Relaxed structures from a DFT study of CH3CHC adsorbed on Si-terminated C49-TiSi2(021) (axes a < c < b)

They can include metastable forms and reference structures, such as a clean host or a free molecule. Learned potentials proposed many of the starting structures, and made any amorphous part.

A slab (C3H4Si60Ti30), relaxed in rev-vdW-DF2 with the first 50 atoms held:
97
Lattice="11.7086 0 0 -1.6479 11.592 0 0 0 25" pbc="T T F"
Si 1.822 2.099 6
Si 10.859 4.418 6
Si 8.188 6.736 6
Si 5.517 9.055 6
Si 2.845 11.373 6
Si 8.806 2.053 6.371
Si 6.135 4.371 6.371
Si 3.464 6.689 6.371
Si 0.793 9.008 6.371
Si 9.83 11.326 6.371
Ti 7.108 0.096 7.026
Ti 4.437 2.414 7.026
Ti 1.766 4.732 7.026
Ti -0.906 7.051 7.026
Ti 8.132 9.369 7.026
Ti 11.299 2.226 7.299
Ti 8.627 4.544 7.299
Ti 5.956 6.863 7.299
Ti 3.285 9.181 7.299
Ti 0.614 11.499 7.299
Si 9.6 0.269 7.954
Si 6.929 2.587 7.954
Si 4.258 4.906 7.954
Si 1.586 7.224 7.954
Si -1.085 9.543 7.954
Si 4.876 0.222 8.325
Si 2.205 2.541 8.325
Si -0.466 4.859 8.325
Si 8.571 7.177 8.325
Si 5.9 9.496 8.325
Si 0.732 0.844 9.162
Si 9.77 3.162 9.162
Si 7.098 5.481 9.162
Si 4.427 7.799 9.162
Si 1.756 10.117 9.162
Si 7.717 0.797 9.533
Si 5.045 3.115 9.533
Si 2.374 5.434 9.533
Si -0.297 7.752 9.533
Si 8.74 10.07 9.533
Ti 3.347 1.158 10.188
Ti 0.676 3.477 10.188
Ti 9.713 5.795 10.188
Ti 7.042 8.114 10.188
Ti 4.371 10.432 10.188
Ti 10.209 0.97 10.46
Ti 7.538 3.289 10.46
Ti 4.866 5.607 10.46
Ti 2.195 7.926 10.46
Ti -0.476 10.244 10.46
Si 5.858 1.335 11.12
Si 0.497 5.988 11.118
Si 9.535 8.292 11.129
Si 6.864 10.608 11.13
Si 3.169 3.652 11.151
Si 1.105 1.276 11.483
Si 10.185 3.637 11.51
Si 7.524 5.968 11.517
Si 4.849 8.289 11.517
Si 2.169 10.594 11.507
Si 8.721 1.945 12.326
Si 6.062 4.272 12.321
Si 3.375 6.603 12.319
Si 0.698 8.907 12.325
Si 9.722 11.201 12.357
Si 3.988 1.813 12.798
Si 1.227 4.205 12.802
Si 10.285 6.464 12.792
Si 7.624 8.787 12.801
Si 4.942 11.097 12.806
Ti 8.595 4.484 13.341
Ti 5.918 6.82 13.34
Ti 3.227 9.14 13.339
Ti 11.277 2.159 13.363
Ti 0.55 11.473 13.362
Ti 6.481 2.047 13.605
Ti 3.835 4.42 13.571
Ti 1.113 6.703 13.604
Ti 10.159 8.98 13.582
Ti 7.459 11.324 13.581
Si 2.152 2.493 14.245
Si 8.486 7.081 14.35
Si 4.827 0.117 14.37
Si -0.578 4.812 14.36
Si 5.816 9.399 14.351
Si 6.234 4.472 14.637
Si 3.548 6.799 14.635
Si 0.847 9.126 14.65
Si 8.918 2.124 14.651
Si 9.858 11.374 14.741
C 1.069 1.101 14.935
C 1.736 1.851 16.041
H 2.62 1.354 16.47
H 0.133 3.219 16.562
C 0.944 2.652 17.044
H 1.585 3.36 17.589
H 0.486 1.969 17.781

A slab (C3H4Si60Ti30), relaxed in rev-vdW-DF2 with the first 50 atoms held:
97
Lattice="11.7086 0 0 -1.6479 11.592 0 0 0 25" pbc="T T F"
Si 1.822 2.099 6
Si 10.859 4.418 6
Si 8.188 6.736 6
Si 5.517 9.055 6
Si 2.845 11.373 6
Si 8.806 2.053 6.371
Si 6.135 4.371 6.371
Si 3.464 6.689 6.371
Si 0.793 9.008 6.371
Si 9.83 11.326 6.371
Ti 7.108 0.096 7.026
Ti 4.437 2.414 7.026
Ti 1.766 4.732 7.026
Ti -0.906 7.051 7.026
Ti 8.132 9.369 7.026
Ti 11.299 2.226 7.299
Ti 8.627 4.544 7.299
Ti 5.956 6.863 7.299
Ti 3.285 9.181 7.299
Ti 0.614 11.499 7.299
Si 9.6 0.269 7.954
Si 6.929 2.587 7.954
Si 4.258 4.906 7.954
Si 1.586 7.224 7.954
Si -1.085 9.543 7.954
Si 4.876 0.222 8.325
Si 2.205 2.541 8.325
Si -0.466 4.859 8.325
Si 8.571 7.177 8.325
Si 5.9 9.496 8.325
Si 0.732 0.844 9.162
Si 9.77 3.162 9.162
Si 7.098 5.481 9.162
Si 4.427 7.799 9.162
Si 1.756 10.117 9.162
Si 7.717 0.797 9.533
Si 5.045 3.115 9.533
Si 2.374 5.434 9.533
Si -0.297 7.752 9.533
Si 8.74 10.07 9.533
Ti 3.347 1.158 10.188
Ti 0.676 3.477 10.188
Ti 9.713 5.795 10.188
Ti 7.042 8.114 10.188
Ti 4.371 10.432 10.188
Ti 10.209 0.97 10.46
Ti 7.538 3.289 10.46
Ti 4.866 5.607 10.46
Ti 2.195 7.926 10.46
Ti -0.476 10.244 10.46
Si 5.843 1.337 11.129
Si 3.173 3.654 11.128
Si 0.506 5.97 11.13
Si 9.537 8.289 11.145
Si 6.863 10.614 11.129
Si 1.152 1.331 11.517
Si 10.172 3.644 11.519
Si 7.494 5.933 11.512
Si 4.845 8.267 11.516
Si 2.178 10.601 11.517
Si 8.711 1.951 12.332
Si 6.022 4.24 12.323
Si 3.376 6.581 12.335
Si 0.708 8.908 12.324
Si 9.743 11.229 12.324
Si 3.934 1.834 12.806
Si 1.258 4.138 12.808
Si 10.305 6.454 12.78
Si 7.613 8.795 12.775
Si 4.944 11.1 12.811
Ti 11.242 2.181 13.341
Ti 3.248 9.119 13.339
Ti 0.573 11.453 13.334
Ti 8.552 4.533 13.412
Ti 5.955 6.785 13.403
Ti 6.464 2.057 13.583
Ti 3.797 4.368 13.58
Ti 1.126 6.685 13.609
Ti 10.171 9.022 13.611
Ti 7.483 11.329 13.608
Si -0.526 4.751 14.344
Si 5.803 9.415 14.341
Si 4.791 0.14 14.358
Si 2.135 2.444 14.357
Si 8.585 7.193 14.425
Si 0.883 9.107 14.638
Si 9.915 11.429 14.638
Si 8.868 2.148 14.653
Si 3.56 6.76 14.658
Si 6.134 4.365 14.844
C 7.397 5.869 14.894
C 6.948 5.405 16.258
H 8.605 4.087 16.744
H 6.212 6.07 16.737
C 7.963 4.844 17.224
H 8.625 5.65 17.591
H 7.473 4.383 18.094

A slab (C3H4Si60Ti30), relaxed in rev-vdW-DF2 with the first 50 atoms held:
97
Lattice="11.7086 0 0 -1.6479 11.592 0 0 0 25" pbc="T T F"
Si 1.822 2.099 6
Si 10.859 4.418 6
Si 8.188 6.736 6
Si 5.517 9.055 6
Si 2.845 11.373 6
Si 8.806 2.053 6.371
Si 6.135 4.371 6.371
Si 3.464 6.689 6.371
Si 0.793 9.008 6.371
Si 9.83 11.326 6.371
Ti 7.108 0.096 7.026
Ti 4.437 2.414 7.026
Ti 1.766 4.732 7.026
Ti -0.906 7.051 7.026
Ti 8.132 9.369 7.026
Ti 11.299 2.226 7.299
Ti 8.627 4.544 7.299
Ti 5.956 6.863 7.299
Ti 3.285 9.181 7.299
Ti 0.614 11.499 7.299
Si 9.6 0.269 7.954
Si 6.929 2.587 7.954
Si 4.258 4.906 7.954
Si 1.586 7.224 7.954
Si -1.085 9.543 7.954
Si 4.876 0.222 8.325
Si 2.205 2.541 8.325
Si -0.466 4.859 8.325
Si 8.571 7.177 8.325
Si 5.9 9.496 8.325
Si 0.732 0.844 9.162
Si 9.77 3.162 9.162
Si 7.098 5.481 9.162
Si 4.427 7.799 9.162
Si 1.756 10.117 9.162
Si 7.717 0.797 9.533
Si 5.045 3.115 9.533
Si 2.374 5.434 9.533
Si -0.297 7.752 9.533
Si 8.74 10.07 9.533
Ti 3.347 1.158 10.188
Ti 0.676 3.477 10.188
Ti 9.713 5.795 10.188
Ti 7.042 8.114 10.188
Ti 4.371 10.432 10.188
Ti 10.209 0.97 10.46
Ti 7.538 3.289 10.46
Ti 4.866 5.607 10.46
Ti 2.195 7.926 10.46
Ti -0.476 10.244 10.46
Si 5.849 1.337 11.13
Si 3.168 3.659 11.139
Si 0.499 5.978 11.133
Si 9.537 8.291 11.134
Si 6.869 10.613 11.135
Si 1.145 1.31 11.508
Si 10.178 3.641 11.511
Si 7.511 5.954 11.503
Si 4.841 8.273 11.523
Si 2.164 10.588 11.504
Si 8.703 1.948 12.322
Si 6.014 4.274 12.335
Si 0.715 8.879 12.343
Si 9.741 11.206 12.323
Si 3.384 6.594 12.357
Si 3.948 1.832 12.789
Si 1.211 4.126 12.753
Si 10.292 6.461 12.802
Si 7.636 8.791 12.812
Si 4.957 11.113 12.815
Ti 11.238 2.157 13.322
Ti 8.563 4.496 13.318
Ti 5.956 6.808 13.337
Ti 3.234 9.16 13.341
Ti 0.579 11.438 13.331
Ti 6.457 2.066 13.614
Ti 10.179 8.99 13.619
Ti 7.496 11.337 13.611
Ti 3.676 4.39 13.67
Ti 1.156 6.602 13.657
Si 2.103 2.361 14.259
Si -0.623 4.737 14.323
Si 4.792 0.148 14.358
Si 8.5 7.083 14.354
Si 5.853 9.438 14.376
Si 8.881 2.165 14.639
Si 6.172 4.491 14.646
Si 9.919 11.398 14.641
Si 3.721 6.976 14.738
Si 0.914 9.066 14.662
C 2.467 5.685 15.14
C 2.462 4.632 16.031
H 1.515 4.08 16.137
H 4.36 4.968 17.026
C 3.432 4.394 17.154
H 3.685 3.329 17.259
H 2.955 4.71 18.099

A slab (C3H4Si60Ti30), relaxed in rev-vdW-DF2 with the first 50 atoms held:
97
Lattice="11.7086 0 0 -1.6479 11.592 0 0 0 25" pbc="T T F"
Si 1.822 2.099 6
Si 10.859 4.418 6
Si 8.188 6.736 6
Si 5.517 9.055 6
Si 2.845 11.373 6
Si 8.806 2.053 6.371
Si 6.135 4.371 6.371
Si 3.464 6.689 6.371
Si 0.793 9.008 6.371
Si 9.83 11.326 6.371
Ti 7.108 0.096 7.026
Ti 4.437 2.414 7.026
Ti 1.766 4.732 7.026
Ti -0.906 7.051 7.026
Ti 8.132 9.369 7.026
Ti 11.299 2.226 7.299
Ti 8.627 4.544 7.299
Ti 5.956 6.863 7.299
Ti 3.285 9.181 7.299
Ti 0.614 11.499 7.299
Si 9.6 0.269 7.954
Si 6.929 2.587 7.954
Si 4.258 4.906 7.954
Si 1.586 7.224 7.954
Si -1.085 9.543 7.954
Si 4.876 0.222 8.325
Si 2.205 2.541 8.325
Si -0.466 4.859 8.325
Si 8.571 7.177 8.325
Si 5.9 9.496 8.325
Si 0.732 0.844 9.162
Si 9.77 3.162 9.162
Si 7.098 5.481 9.162
Si 4.427 7.799 9.162
Si 1.756 10.117 9.162
Si 7.717 0.797 9.533
Si 5.045 3.115 9.533
Si 2.374 5.434 9.533
Si -0.297 7.752 9.533
Si 8.74 10.07 9.533
Ti 3.347 1.158 10.188
Ti 0.676 3.477 10.188
Ti 9.713 5.795 10.188
Ti 7.042 8.114 10.188
Ti 4.371 10.432 10.188
Ti 10.209 0.97 10.46
Ti 7.538 3.289 10.46
Ti 4.866 5.607 10.46
Ti 2.195 7.926 10.46
Ti -0.476 10.244 10.46
Si 5.844 1.342 11.13
Si 3.175 3.657 11.135
Si 0.5 5.973 11.134
Si 9.543 8.29 11.134
Si 6.871 10.607 11.14
Si 1.143 1.32 11.523
Si 10.18 3.637 11.503
Si 7.514 5.952 11.511
Si 4.831 8.273 11.508
Si 2.165 10.587 11.503
Si 8.727 1.918 12.335
Si 6.046 4.253 12.322
Si 3.357 6.584 12.323
Si 0.675 8.913 12.343
Si 9.747 11.233 12.357
Si 3.939 1.835 12.816
Si 1.262 4.16 12.812
Si 10.29 6.462 12.802
Si 7.608 8.735 12.755
Si 4.953 11.121 12.789
Ti 11.244 2.218 13.337
Ti 8.588 4.473 13.318
Ti 5.896 6.793 13.322
Ti 3.229 9.139 13.33
Ti 0.6 11.446 13.34
Ti 6.479 2.047 13.614
Ti 3.803 4.38 13.611
Ti 1.102 6.706 13.619
Ti 10.068 9.029 13.658
Ti 7.524 11.213 13.671
Si 8.472 7.005 14.324
Si 5.734 9.37 14.261
Si 4.815 0.128 14.358
Si 2.154 2.485 14.376
Si -0.55 4.776 14.354
Si 8.92 2.105 14.646
Si 6.236 4.46 14.639
Si 3.523 6.788 14.641
Si 0.02 0.03 14.737
Si 0.834 9.137 14.661
C 8.981 10.2 15.143
C 7.945 10.048 16.041
H 7.527 9.035 16.148
H 9.664 0.384 17.032
C 7.58 10.977 17.164
H 6.49 11.076 17.276
H 7.965 10.55 18.108

A slab (C3H4Si60Ti30), relaxed in rev-vdW-DF2 with the first 50 atoms held:
97
Lattice="11.7086 0 0 -1.6479 11.592 0 0 0 25" pbc="T T F"
Si 1.822 2.099 6
Si 10.859 4.418 6
Si 8.188 6.736 6
Si 5.517 9.055 6
Si 2.845 11.373 6
Si 8.806 2.053 6.371
Si 6.135 4.371 6.371
Si 3.464 6.689 6.371
Si 0.793 9.008 6.371
Si 9.83 11.326 6.371
Ti 7.108 0.096 7.026
Ti 4.437 2.414 7.026
Ti 1.766 4.732 7.026
Ti -0.906 7.051 7.026
Ti 8.132 9.369 7.026
Ti 11.299 2.226 7.299
Ti 8.627 4.544 7.299
Ti 5.956 6.863 7.299
Ti 3.285 9.181 7.299
Ti 0.614 11.499 7.299
Si 9.6 0.269 7.954
Si 6.929 2.587 7.954
Si 4.258 4.906 7.954
Si 1.586 7.224 7.954
Si -1.085 9.543 7.954
Si 4.876 0.222 8.325
Si 2.205 2.541 8.325
Si -0.466 4.859 8.325
Si 8.571 7.177 8.325
Si 5.9 9.496 8.325
Si 0.732 0.844 9.162
Si 9.77 3.162 9.162
Si 7.098 5.481 9.162
Si 4.427 7.799 9.162
Si 1.756 10.117 9.162
Si 7.717 0.797 9.533
Si 5.045 3.115 9.533
Si 2.374 5.434 9.533
Si -0.297 7.752 9.533
Si 8.74 10.07 9.533
Ti 3.347 1.158 10.188
Ti 0.676 3.477 10.188
Ti 9.713 5.795 10.188
Ti 7.042 8.114 10.188
Ti 4.371 10.432 10.188
Ti 10.209 0.97 10.46
Ti 7.538 3.289 10.46
Ti 4.866 5.607 10.46
Ti 2.195 7.926 10.46
Ti -0.476 10.244 10.46
Si 5.862 1.333 11.115
Si 0.502 5.975 11.126
Si 9.535 8.297 11.129
Si 6.868 10.609 11.134
Si 3.156 3.646 11.157
Si 1.14 1.325 11.524
Si 10.18 3.642 11.51
Si 7.512 5.963 11.516
Si 4.846 8.275 11.516
Si 2.189 10.592 11.505
Si 8.711 1.945 12.315
Si 6.037 4.268 12.324
Si 3.375 6.579 12.326
Si 0.71 8.909 12.323
Si 9.742 11.236 12.352
Si 3.965 1.775 12.765
Si 1.221 4.156 12.822
Si 10.29 6.482 12.774
Si 7.629 8.788 12.809
Si 4.95 11.096 12.808
Ti 8.578 4.497 13.339
Ti 5.916 6.814 13.348
Ti 3.243 9.123 13.342
Ti 0.595 11.426 13.309
Ti 11.228 2.203 13.392
Ti 6.463 2.044 13.602
Ti 3.788 4.365 13.625
Ti 1.108 6.696 13.61
Ti 10.168 9.012 13.583
Ti 7.487 11.322 13.589
Si 2.207 2.406 14.278
Si 4.818 0.108 14.368
Si -0.613 4.83 14.356
Si 8.51 7.085 14.355
Si 5.822 9.409 14.358
Si 8.882 2.125 14.631
Si 6.21 4.465 14.637
Si 3.547 6.779 14.638
Si 0.868 9.112 14.647
Si 9.934 11.37 14.708
C 0.81 1.407 15.143
C 0.214 2.193 16.135
H 0.623 3.198 16.312
H 10.453 0.802 16.942
C 10.986 1.728 17.204
H 10.253 2.505 17.469
H -0.127 1.526 18.114
